Relaxed crystal structures

RhSbS (P213), relaxed in HSE06+D3:
{"group": "P2_13", "cell": {"a": 5.949}, "sites": [["Rh", "4a", 0.2634, 0.2634, 0.2634], ["Sb", "4a", 0.6287, 0.6287, 0.6287], ["S", "4a", 0.8672, 0.8672, 0.8672]]}

Sr(SH)I (P63mc), relaxed in HSE06+D3:
{"group": "P6_3mc", "cell": {"a": 4.851, "c": 11.058}, "sites": [["Sr", "2b", "1/3", "2/3", 0], ["H", "2a", 0, 0, 0.1951], ["S", "2a", 0, 0, 0.0741], ["I", "2b", "1/3", "2/3", 0.3219]]}

Sr(SH)I (Pnma), relaxed in HSE06+D3:
{"group": "Pnma", "cell": {"a": 8.346, "b": 4.43, "c": 10.741}, "sites": [["Sr", "4c", 0.3041, 0.25, 0.1359], ["S", "4c", 0.1458, 0.25, 0.4607], ["H", "4c", 0.2923, 0.25, 0.4095], ["I", "4c", 0.0057, 0.25, 0.8262]]}

Sb2AsS2 (C2/m), relaxed in optB86b-vdW:
{"group": "C2/m", "cell": {"a": 10.801, "b": 3.979, "c": 12.625, "beta": 116.62}, "sites": [["Sb", "4i", 0.0523, 0, 0.3288], ["Sb", "4i", 0.1888, 0, 0.1017], ["As", "4i", 0.3917, 0, 0.5095], ["S", "4i", 0.2057, 0, 0.7339], ["S", "4i", 0.4037, 0, 0.0781]]}

Cu2MgSiSe2S2 (C2), relaxed in HSE06+D3:
{"group": "C2", "cell": {"a": 11.726, "b": 5.477, "c": 5.486, "beta": 117.19}, "sites": [["Cu", "4c", 0.25, 0, 0.2772], ["Mg", "2a", 0, 0.5107, 0], ["Si", "2b", 0, 0.9854, 0.5], ["Se", "4c", 0.1294, 0.2226, 0.857], ["S", "4c", 0.1222, 0.7687, 0.3961]]}

Cu2MgSiSe2S2 (Pmn21), relaxed in HSE06+D3:
{"group": "Pmn2_1", "cell": {"a": 7.628, "b": 6.542, "c": 6.29}, "sites": [["Cu", "4b", 0.2466, 0.1632, 0.33], ["Mg", "2a", 0, 0.3298, 0.8701], ["Si", "2a", 0, 0.683, 0.3583], ["Se", "2a", 0, 0.3538, 0.4645], ["Se", "2a", 0, 0.6935, 0.9995], ["S", "4b", 0.2741, 0.1595, 0.9715]]}

Cu2MgSiS4 (I-42m), relaxed in HSE06+D3:
{"group": "I-42m", "cell": {"a": 5.343, "c": 10.151}, "sites": [["Mg", "2a", 0, 0, 0], ["Si", "2b", 0, 0, 0.5], ["Cu", "4d", 0, 0.5, 0.25], ["S", "8i", 0.2745, 0.2745, 0.1245]]}
